Relaxed structures: In2Ti2O7

Films of In2Ti2O7 with (110) faces were cut to different thicknesses. Each has the bulk's composition, and bare surfaces. Indices refer to the conventional cell of the ordered crystal (C2/m). The in-plane lattice was held at the bulk's, and all atoms relaxed.

The (110) surface of In2Ti2O7 (C2/m), 5.2 Å film, relaxed in HSE06 (VASP):
11
Lattice="5.2043 -0.0035 0 -0.5987 5.543 0 0 0 17.4832" pbc="T T F"
O 1.032 1.73 6.615
O 3.194 4.279 6.627
In 4.816 0.392 7.251
Ti 2.246 2.883 7.356
O 3.442 1.748 8.156
O 1.41 3.654 8.742
O 5.18 0.014 9.327
Ti 0.573 4.425 10.128
In 3.806 1.369 10.233
O 2.386 0.034 10.868
O 4.83 3.026 10.856

The (110) surface of In2Ti2O7 (C2/m), 5.2 Å film, relaxed in PBEsol (VASP):
11
Lattice="5.2115 0.0002 0 -0.5955 5.5455 0 0 0 17.4832" pbc="T T F"
O 1.026 1.736 6.603
O 3.198 4.291 6.614
In 4.825 0.395 7.247
Ti 2.25 2.888 7.35
O 3.449 1.754 8.158
O 1.414 3.657 8.742
O 5.187 0.015 9.325
Ti 0.579 4.426 10.134
In 3.811 1.373 10.236
O 2.399 0.032 10.88
O 4.843 3.023 10.869

The (110) surface of In2Ti2O7 (C2/m), 5.2 Å film, relaxed in r2SCAN (VASP):
11
Lattice="5.2183 -0.0018 0 -0.5984 5.5535 0 0 0 17.4832" pbc="T T F"
O 1.033 1.731 6.6
O 3.208 4.29 6.612
In 4.835 0.39 7.247
Ti 2.255 2.888 7.346
O 3.456 1.75 8.155
O 1.415 3.661 8.742
O 5.19 0.017 9.329
Ti 0.575 4.435 10.137
In 3.811 1.377 10.236
O 2.395 0.038 10.883
O 4.84 3.031 10.871

The (110) surface of In2Ti2O7 (C2/m), 10.4 Å film, relaxed in HSE06 (VASP):
22
Lattice="5.2043 -0.0035 0 -0.5987 5.543 0 0 0 22.6973" pbc="T T F"
O 1.077 1.747 6.551
O 3.182 4.291 6.697
In 4.818 0.447 7.193
Ti 2.257 2.86 7.391
O 3.453 1.741 8.242
O 1.305 3.56 8.742
O 0.198 0.164 9.177
Ti 0.605 4.498 10.094
In 4.011 1.352 10.324
O 2.097 5.236 10.911
O 4.858 3.193 10.959
O 2.573 2.224 11.738
O 0.129 0.184 11.786
In 3.419 4.065 12.373
Ti 1.621 0.922 12.603
O 2.028 5.257 13.52
O 0.921 1.86 13.955
O 3.978 3.676 14.456
Ti -0.031 2.56 15.306
In 2.612 4.97 15.505
O 4.249 1.126 16.001
O 1.149 3.673 16.146

The (110) surface of In2Ti2O7 (C2/m), 10.4 Å film, relaxed in PBEsol (VASP):
22
Lattice="5.2115 0.0002 0 -0.5955 5.5455 0 0 0 22.6973" pbc="T T F"
O 1.069 1.754 6.54
O 3.173 4.308 6.696
In 4.823 0.452 7.191
Ti 2.256 2.864 7.391
O 3.459 1.748 8.247
O 1.298 3.548 8.752
O 0.204 0.164 9.176
Ti 0.611 4.497 10.111
In 4.022 1.358 10.325
O 2.108 5.246 10.921
O -0.326 3.185 10.997
O 2.559 2.24 11.701
O 0.125 0.179 11.776
In 3.422 4.067 12.372
Ti 1.622 0.928 12.587
O 2.029 5.26 13.521
O 0.935 1.877 13.946
O 3.986 3.677 14.45
Ti -0.023 2.561 15.306
In 2.621 4.973 15.507
O 4.271 1.117 16.001
O 1.164 3.671 16.157

The (110) surface of In2Ti2O7 (C2/m), 10.4 Å film, relaxed in r2SCAN (VASP):
22
Lattice="5.2183 -0.0018 0 -0.5984 5.5535 0 0 0 22.6973" pbc="T T F"
O 1.084 1.733 6.527
O 3.189 4.295 6.694
In 4.839 0.437 7.185
Ti 2.263 2.852 7.385
O 3.47 1.734 8.241
O 1.292 3.533 8.743
O 0.21 0.162 9.174
Ti 0.614 4.496 10.103
In 4.03 1.356 10.322
O 2.114 5.245 10.911
O -0.332 3.191 10.993
O 2.566 2.241 11.704
O 0.12 0.186 11.786
In 3.422 4.074 12.375
Ti 1.62 0.936 12.594
O 2.024 5.27 13.524
O 0.942 1.898 13.954
O 3.982 3.696 14.456
Ti -0.029 2.58 15.313
In 2.613 4.993 15.512
O 4.263 1.134 16.004
O 1.15 3.699 16.17

The (110) surface of In2Ti2O7 (C2/m), 15.6 Å film, relaxed in HSE06 (VASP):
33
Lattice="5.2043 -0.0035 0 -0.5987 5.543 0 0 0 27.9113" pbc="T T F"
O 1.072 1.766 6.544
O 3.194 4.29 6.683
In 4.818 0.455 7.177
Ti 2.263 2.867 7.385
O 3.445 1.732 8.238
O 1.333 3.587 8.739
O 0.21 0.176 9.155
Ti 0.607 4.516 10.085
In 4.018 1.346 10.322
O 4.841 3.199 10.899
O 2.117 5.223 10.935
O 0.174 0.175 11.742
O 2.603 2.191 11.81
In 3.429 4.08 12.337
Ti 1.644 0.874 12.642
O 2.059 5.243 13.606
O 0.816 1.766 13.956
O 4.179 3.829 14.305
Ti -0.012 2.659 15.269
In 2.809 4.993 15.574
O 4.234 1.338 16.101
O 1.458 3.358 16.169
O 1.996 0.33 17.012
O 4.121 3.849 16.976
In 2.819 2.184 17.589
Ti 0.427 4.56 17.826
O 1.422 3.357 18.756
O -0.299 5.489 19.172
O 3.392 1.797 19.674
Ti 4.573 0.662 20.527
In 2.018 3.075 20.734
O 3.044 4.782 21.229
O 0.56 1.767 21.367

The (110) surface of In2Ti2O7 (C2/m), 15.6 Å film, relaxed in PBEsol (VASP):
33
Lattice="5.2115 0.0002 0 -0.5955 5.5455 0 0 0 27.9113" pbc="T T F"
O 1.06 1.774 6.531
O 3.187 4.307 6.678
In 4.819 0.462 7.174
Ti 2.26 2.872 7.38
O 3.444 1.74 8.244
O 1.322 3.582 8.74
O 0.213 0.183 9.154
Ti 0.61 4.518 10.096
In 4.023 1.352 10.324
O 4.863 3.194 10.928
O 2.123 5.233 10.942
O 0.166 0.172 11.735
O 2.589 2.203 11.787
In 3.433 4.082 12.338
Ti 1.641 0.874 12.631
O 2.059 5.239 13.605
O 0.819 1.768 13.956
O 4.195 3.843 14.306
Ti -0.004 2.662 15.28
In 2.82 5 15.573
O 4.26 1.333 16.125
O 1.471 3.364 16.177
O 1.986 0.342 16.983
O 4.13 3.849 16.97
In 2.826 2.184 17.587
Ti 0.431 4.564 17.815
O 1.424 3.353 18.757
O -0.28 5.5 19.171
O 3.404 1.796 19.667
Ti 4.588 0.664 20.531
In 2.03 3.074 20.737
O 3.067 4.775 21.233
O 0.577 1.762 21.38

The (110) surface of In2Ti2O7 (C2/m), 15.6 Å film, relaxed in r2SCAN (VASP):
33
Lattice="5.2183 -0.0018 0 -0.5984 5.5535 0 0 0 27.9113" pbc="T T F"
O 1.076 1.756 6.511
O 3.205 4.295 6.666
In 4.837 0.448 7.159
Ti 2.27 2.861 7.366
O 3.458 1.725 8.229
O 1.324 3.569 8.728
O 0.22 0.178 9.142
Ti 0.613 4.515 10.084
In 4.031 1.346 10.313
O 4.865 3.192 10.917
O 2.13 5.23 10.93
O 0.167 0.169 11.732
O 2.598 2.201 11.786
In 3.438 4.082 12.336
Ti 1.644 0.873 12.631
O 2.062 5.244 13.605
O 0.819 1.77 13.956
O 4.196 3.848 14.307
Ti -0.006 2.667 15.281
In 2.82 5.01 15.575
O 4.258 1.338 16.126
O 1.471 3.371 16.179
O 1.991 0.346 16.995
O 4.128 3.862 16.982
In 2.825 2.192 17.598
Ti 0.426 4.579 17.827
O 1.418 3.363 18.769
O -0.285 5.525 19.183
O 3.399 1.813 19.682
Ti 4.586 0.678 20.545
In 2.019 3.091 20.752
O 3.053 4.797 21.246
O 0.562 1.784 21.401
